Relaxed structures: R-3 NiTiO3(0001) on F-43m AlSb(111)A

3 cells of NiTiO3(0001) on 4 of AlSb(111)A, with [1-100] along [10-1]; the film is strained by +0.3% and +0.3% in the plane and +0.1% along its normal. The learned potential PET-MAD placed the film on the substrate, for up to three pairs of terminations. DFT then relaxed up to 6 Å on each side of the interface, with the rest of the substrate held and the rest of the film rigid, and the same atoms of each slab alone.

The interface (28 Al, 24 Ni, 72 O, 28 Sb and 24 Ti atoms), relaxed in r2SCAN+rVV10:
176
Lattice="8.7189 0 0 -4.3594 7.5508 0 0 0 56" pbc="T T F"
Al 0.002 5.039 7.225
Sb 4.36 2.517 7.96
Sb 0.002 2.628 8.335
Sb -2.088 6.24 8.338
Sb 2.092 6.245 8.334
Al 0.003 0.008 8.893
Al 4.361 0.185 9.216
Al 2.34 3.688 9.211
Al 6.38 3.685 9.211
Sb 0.001 0 11.667
Sb 4.36 0.008 11.864
Sb 2.188 3.77 11.861
Sb 6.532 3.77 11.86
Al 2.18 1.258 12.687
Al 6.539 1.258 12.687
Al 0 5.034 12.687
Al 4.359 5.034 12.687
Sb 2.18 1.258 15.357
Sb 6.539 1.258 15.357
Sb 0 5.034 15.357
Sb 4.359 5.034 15.357
Al 0 2.517 16.247
Al 4.359 2.517 16.247
Al -2.18 6.292 16.247
Al 2.18 6.292 16.247
Sb 0 2.517 18.916
Sb 4.359 2.517 18.916
Sb -2.18 6.292 18.916
Sb 2.18 6.292 18.916
Al 0 0 19.806
Al 4.359 0 19.806
Al -2.18 3.775 19.806
Al 2.18 3.775 19.806
Sb 0 0 22.476
Sb 4.359 0 22.476
Sb -2.18 3.775 22.476
Sb 2.18 3.775 22.476
Al 2.18 1.258 23.366
Al 6.539 1.258 23.366
Al 0 5.034 23.366
Al 4.359 5.034 23.366
Sb 2.143 1.222 26.031
Sb 6.585 1.239 26.03
Sb 4.343 5.073 26.032
Sb -0.017 5.036 26.076
Al 4.357 2.51 26.724
Al 0.014 2.524 27.016
Al -2.193 6.274 27.035
Al 2.157 6.291 27.015
Sb 4.369 2.495 29.339
Sb 0.052 2.38 29.718
Sb -2.37 6.316 29.722
Sb 2.242 6.402 29.718
Al 4.23 0.108 30.483
Al 6.471 3.639 30.476
Al 2.369 3.775 30.485
Ni 4.346 7.539 31.245
Ni 0.049 5.005 31.392
O 4.33 0.624 32.232
O 5.994 3.433 32.229
O 2.742 3.462 32.237
O 1.517 0.766 32.451
O 7.271 0.927 32.453
O -0.033 3.332 32.538
O 1.48 5.845 32.541
O 4.258 5.83 32.454
O -1.459 5.901 32.533
Ni 4.357 2.506 33.046
Ti 5.933 0.031 33.238
Ti 1.417 2.37 33.236
Ti 5.712 5.123 33.229
Ti -1.354 2.588 33.667
Ti 2.783 5.078 33.679
Ti -1.444 7.404 33.669
O 5.751 1.649 34.416
O 2.906 1.725 34.416
O 4.399 4.15 34.416
O 0.089 1.793 34.621
O 1.568 4.039 34.646
O -1.648 4.156 34.642
O -2.855 6.555 34.625
O 2.743 6.726 34.624
O 0.062 6.88 34.645
Ni -0.008 5.024 35.508
Ni 4.353 7.541 35.544
Ni 4.351 2.507 35.62
Ni 1.454 2.54 36.017
Ni 5.828 5 36.015
Ni 1.412 7.532 36.02
O 1.37 0.648 36.932
O 7.453 0.855 36.929
O 4.231 0.986 36.932
O 5.729 3.165 36.932
O 3.093 3.372 36.929
O -0.128 3.503 36.932
O 1.37 5.681 36.932
O -1.266 5.889 36.929
O 4.231 6.019 36.932
Ti 7.258 2.507 37.764
Ti 2.898 5.024 37.764
Ti -1.461 7.541 37.764
Ti 4.351 2.507 38.347
Ti -0.008 5.024 38.347
Ti 4.351 7.54 38.347
O 3.019 1.512 39.182
O -0.205 1.642 39.18
O 5.88 1.85 39.181
O -1.341 4.029 39.182
O 4.154 4.159 39.18
O 1.521 4.367 39.181
O 3.019 6.546 39.182
O -0.205 6.676 39.18
O -2.838 6.884 39.181
Ni 1.444 2.507 40.08
Ni 5.804 5.024 40.08
Ni 1.444 7.541 40.08
Ni 7.257 2.507 40.591
Ni 2.898 5.024 40.591
Ni -1.462 7.541 40.591
O 7.182 0.648 41.491
O 4.547 0.855 41.489
O 1.325 0.986 41.491
O 2.823 3.165 41.491
O 0.187 3.372 41.489
O 5.684 3.503 41.491
O -1.537 5.681 41.491
O 4.547 5.889 41.489
O 1.325 6.019 41.491
Ti 4.351 2.507 42.323
Ti -0.008 5.024 42.323
Ti 4.351 7.541 42.323
Ti 1.445 2.507 42.907
Ti 5.804 5.024 42.907
Ti 1.445 7.54 42.907
O 0.112 1.512 43.741
O 5.607 1.642 43.74
O 2.974 1.85 43.74
O 4.472 4.029 43.741
O 1.248 4.159 43.74
O -1.385 4.367 43.74
O 0.112 6.546 43.741
O -3.111 6.676 43.74
O 2.974 6.884 43.74
Ni 7.256 2.508 44.648
Ni 2.897 5.024 44.648
Ni -1.463 7.541 44.648
Ni 4.351 2.507 45.207
Ni -0.009 5.024 45.207
Ni 4.351 7.541 45.207
O 4.289 0.706 46.149
O 1.585 0.836 46.147
O 7.183 0.945 46.15
O -0.07 3.223 46.149
O 5.944 3.352 46.147
O 2.824 3.462 46.15
O 4.289 5.739 46.149
O 1.585 5.869 46.147
O -1.536 5.979 46.15
Ti 1.445 2.506 47.015
Ti 5.804 5.023 47.015
Ti 1.445 7.54 47.015
Ti 7.257 2.506 47.522
Ti 2.898 5.023 47.522
Ti -1.461 7.54 47.522
O 5.935 1.535 48.349
O 0.042 1.847 48.348
O 1.576 4.052 48.349
O 4.402 4.364 48.348
O -2.784 6.569 48.349
O 0.042 6.881 48.348
O 2.716 1.621 48.35
O -1.643 4.138 48.35
O 2.716 6.654 48.35
Ni 4.351 2.506 48.697
Ni -0.009 5.023 48.697
Ni 4.351 7.54 48.697

The strained slab of R-3 NiTiO3(0001) alone (24 Ni, 72 O and 24 Ti atoms), relaxed in r2SCAN+rVV10:
120
Lattice="8.7189 0 0 -4.3594 7.5508 0 0 0 30.24" pbc="T T F"
Ni 4.352 2.505 6.736
Ni -0.008 5.021 6.736
Ni 4.352 7.538 6.736
O 4.3 0.713 7.188
O 1.57 0.838 7.189
O 7.186 0.929 7.188
O -0.06 3.23 7.188
O 2.827 3.446 7.188
O 5.929 3.355 7.189
O 4.3 5.747 7.188
O 1.57 5.872 7.189
O -1.532 5.962 7.188
Ti 1.446 2.505 7.999
Ti 5.805 5.022 7.999
Ti 1.446 7.538 7.999
Ti 7.259 2.505 8.516
Ti 2.899 5.022 8.516
Ti -1.46 7.538 8.516
O 5.877 1.542 9.373
O 2.757 1.665 9.373
O 0.064 1.79 9.373
O 1.518 4.059 9.373
O -1.603 4.182 9.373
O 4.423 4.307 9.373
O -2.842 6.576 9.373
O 2.757 6.699 9.373
O 0.064 6.824 9.373
Ni 4.353 2.505 10.318
Ni -0.006 5.022 10.318
Ni 4.353 7.539 10.318
Ni 1.447 2.505 10.786
Ni 5.806 5.022 10.786
Ni 1.447 7.538 10.786
O 1.372 0.645 11.717
O 7.455 0.852 11.714
O 4.234 0.983 11.717
O 5.732 3.162 11.717
O 3.096 3.369 11.714
O -0.126 3.5 11.717
O 1.372 5.679 11.717
O -1.264 5.886 11.714
O 4.234 6.017 11.717
Ti 7.26 2.504 12.549
Ti 2.901 5.021 12.549
Ti -1.459 7.538 12.549
Ti 4.353 2.504 13.132
Ti -0.006 5.021 13.132
Ti 4.353 7.538 13.132
O 3.021 1.51 13.967
O -0.203 1.64 13.965
O 5.883 1.848 13.966
O -1.338 4.026 13.967
O 4.157 4.157 13.965
O 1.523 4.365 13.966
O 3.021 6.543 13.967
O -0.203 6.674 13.965
O -2.836 6.881 13.966
Ni 1.447 2.505 14.865
Ni 5.806 5.022 14.865
Ni 1.447 7.539 14.865
Ni 7.26 2.505 15.376
Ni 2.9 5.021 15.376
Ni -1.459 7.538 15.376
O 7.185 0.645 16.276
O 4.549 0.852 16.274
O 1.327 0.983 16.276
O 2.825 3.162 16.276
O 0.19 3.369 16.274
O 5.687 3.5 16.276
O -1.534 5.679 16.276
O 4.549 5.886 16.274
O 1.327 6.017 16.276
Ti 4.354 2.504 17.108
Ti -0.006 5.021 17.108
Ti 4.354 7.538 17.108
Ti 1.447 2.504 17.692
Ti 5.806 5.021 17.692
Ti 1.447 7.538 17.692
O 0.115 1.51 18.526
O 5.61 1.64 18.525
O 2.976 1.848 18.525
O 4.474 4.026 18.526
O 1.25 4.157 18.525
O -1.383 4.365 18.525
O 0.115 6.543 18.526
O -3.109 6.674 18.525
O 2.976 6.881 18.525
Ni 7.258 2.505 19.433
Ni 2.899 5.022 19.433
Ni -1.46 7.539 19.433
Ni 4.353 2.505 19.991
Ni -0.006 5.022 19.991
Ni 4.353 7.539 19.991
O 4.292 0.703 20.934
O 1.587 0.833 20.932
O 7.186 0.943 20.934
O -0.068 3.22 20.934
O 5.947 3.35 20.932
O 2.826 3.46 20.934
O 4.291 5.737 20.934
O 1.587 5.867 20.932
O -1.533 5.977 20.934
Ti 1.447 2.504 21.8
Ti 5.807 5.02 21.8
Ti 1.447 7.537 21.8
Ti 7.26 2.503 22.307
Ti 2.9 5.02 22.307
Ti -1.459 7.537 22.307
O 5.938 1.533 23.134
O 2.719 1.618 23.135
O 0.044 1.845 23.133
O 1.578 4.05 23.134
O -1.641 4.135 23.135
O 4.404 4.362 23.133
O -2.781 6.567 23.134
O 2.719 6.652 23.135
O 0.044 6.878 23.133
Ni 4.353 2.504 23.482
Ni -0.007 5.021 23.482
Ni 4.353 7.538 23.482

The interface (28 Al, 24 Ni, 72 O, 28 Sb and 24 Ti atoms), relaxed in r2SCAN+rVV10:
176
Lattice="8.7189 0 0 -4.3594 7.5508 0 0 0 57.6" pbc="T T F"
Sb 4.359 2.458 6.664
Sb -2.126 6.327 6.669
Sb 2.126 6.329 6.671
Al 4.357 0.007 7.832
Al 2.756 4.11 7.903
Al 5.966 4.109 7.905
Al 4.362 6.901 7.905
Sb 0.003 0.021 10.494
Sb 4.361 0.006 10.511
Sb -2.167 3.775 10.495
Sb 2.175 3.778 10.495
Al 2.193 1.262 11.382
Al 6.529 1.259 11.381
Al 4.364 5.043 11.391
Al 0.002 5.053 11.381
Sb 2.18 1.258 14.06
Sb 6.539 1.258 14.06
Sb 0 5.034 14.06
Sb 4.359 5.034 14.06
Al 0 2.517 14.95
Al 4.359 2.517 14.95
Al -2.18 6.292 14.95
Al 2.18 6.292 14.95
Sb 0 2.517 17.62
Sb 4.359 2.517 17.62
Sb -2.18 6.292 17.62
Sb 2.18 6.292 17.62
Al 0 0 18.51
Al 4.359 0 18.51
Al -2.18 3.775 18.51
Al 2.18 3.775 18.51
Sb 0 0 21.179
Sb 4.359 0 21.179
Sb -2.18 3.775 21.179
Sb 2.18 3.775 21.179
Al 2.18 1.258 22.069
Al 6.539 1.258 22.069
Al 0 5.034 22.069
Al 4.359 5.034 22.069
Sb 2.18 1.258 24.739
Sb 6.539 1.258 24.739
Sb 0 5.034 24.739
Sb 4.359 5.034 24.739
Al 4.358 2.518 25.211
Al -0.002 2.546 25.758
Al -2.156 6.278 25.754
Al 2.153 6.279 25.758
Sb 4.355 2.516 27.718
Sb -0.008 2.626 28.559
Sb -2.093 6.238 28.557
Sb 2.077 6.24 28.558
Al 8.71 0.001 28.726
Al 4.345 0.415 29.332
Al 2.542 3.562 29.334
Al 6.169 3.573 29.333
Sb 4.355 2.515 31.222
Ni 4.38 2.541 33.952
Ni 0.021 0.024 34.149
Ni 0.021 5.058 34.145
O 5.885 1.614 34.594
O 2.825 1.701 34.594
O 0.072 1.819 34.559
O 1.551 4.114 34.556
O -1.561 4.205 34.557
O 4.431 4.307 34.595
O -2.81 6.632 34.559
O 2.8 6.721 34.559
O 0.073 6.854 34.556
Ti 2.929 0.031 35.38
Ti -1.439 2.539 35.38
Ti 2.932 5.053 35.38
Ti 5.83 0.03 35.891
Ti 1.481 2.541 35.891
Ti -2.889 5.052 35.891
O 1.612 0.861 36.746
O 7.219 0.984 36.746
O -0.049 3.258 36.745
O 4.309 5.778 36.746
O 1.614 5.897 36.745
O -1.503 6.018 36.745
O 4.309 0.731 36.757
O 5.983 3.384 36.758
O 2.849 3.507 36.758
Ni 0.021 0.024 37.689
Ni 4.38 2.541 37.684
Ni 0.021 5.058 37.685
Ni 2.927 0.021 38.158
Ni -1.43 2.542 38.158
Ni 2.924 5.059 38.158
O 0.14 1.546 39.078
O 5.638 1.676 39.078
O 3.003 1.883 39.076
O 4.5 4.063 39.078
O 1.278 4.193 39.078
O -1.357 4.4 39.076
O 0.14 6.58 39.078
O -3.081 6.71 39.078
O 3.003 6.917 39.076
Ti 5.834 0.024 39.91
Ti 1.474 2.541 39.91
Ti -2.885 5.057 39.91
Ti 0.021 0.023 40.494
Ti 4.38 2.54 40.494
Ti 0.021 5.057 40.494
O 7.21 0.679 41.327
O 4.576 0.889 41.328
O 1.354 1.019 41.327
O 2.851 3.196 41.327
O 0.216 3.406 41.328
O 5.714 3.536 41.327
O -1.509 5.713 41.327
O 4.576 5.923 41.328
O 1.354 6.053 41.327
Ni 2.927 0.023 42.227
Ni -1.433 2.54 42.227
Ni 2.927 5.057 42.227
Ni 5.833 0.023 42.737
Ni 1.474 2.54 42.737
Ni -2.886 5.057 42.737
O 3.047 1.546 43.638
O -0.175 1.676 43.638
O 5.909 1.883 43.635
O -1.313 4.063 43.638
O 4.185 4.193 43.638
O 1.55 4.4 43.635
O 3.047 6.58 43.638
O -0.175 6.71 43.638
O -2.81 6.917 43.635
Ti 0.021 0.024 44.47
Ti 4.381 2.541 44.47
Ti 0.021 5.057 44.47
Ti 2.927 0.023 45.053
Ti -1.432 2.54 45.053
Ti 2.927 5.057 45.053
O 1.398 0.679 45.886
O 7.482 0.889 45.888
O 4.261 1.019 45.887
O 5.757 3.196 45.886
O 3.123 3.406 45.888
O -0.099 3.536 45.887
O 1.398 5.713 45.886
O -1.237 5.923 45.888
O 4.261 6.053 45.887
Ni 5.832 0.023 46.795
Ni 1.473 2.539 46.795
Ni -2.887 5.056 46.795
Ni 0.02 0.023 47.353
Ni 4.38 2.54 47.353
Ni 0.02 5.057 47.353
O 5.909 1.586 48.296
O 2.789 1.695 48.296
O 0.085 1.826 48.293
O 1.55 4.103 48.296
O -1.57 4.212 48.296
O 4.445 4.343 48.293
O -2.81 6.62 48.296
O 2.789 6.729 48.296
O 0.085 6.86 48.293
Ti 2.928 0.023 49.161
Ti -1.431 2.54 49.161
Ti 2.928 5.057 49.161
Ti 5.835 0.023 49.668
Ti 1.475 2.54 49.668
Ti -2.884 5.057 49.668
O 4.331 0.681 50.497
O 1.655 0.909 50.496
O 7.157 0.996 50.495
O -0.029 3.199 50.497
O 6.014 3.426 50.496
O 2.797 3.513 50.495
O 4.331 5.715 50.497
O 1.655 5.943 50.496
O -1.562 6.029 50.495
Ni 0.021 0.023 50.843
Ni 4.381 2.539 50.843
Ni 0.021 5.056 50.843
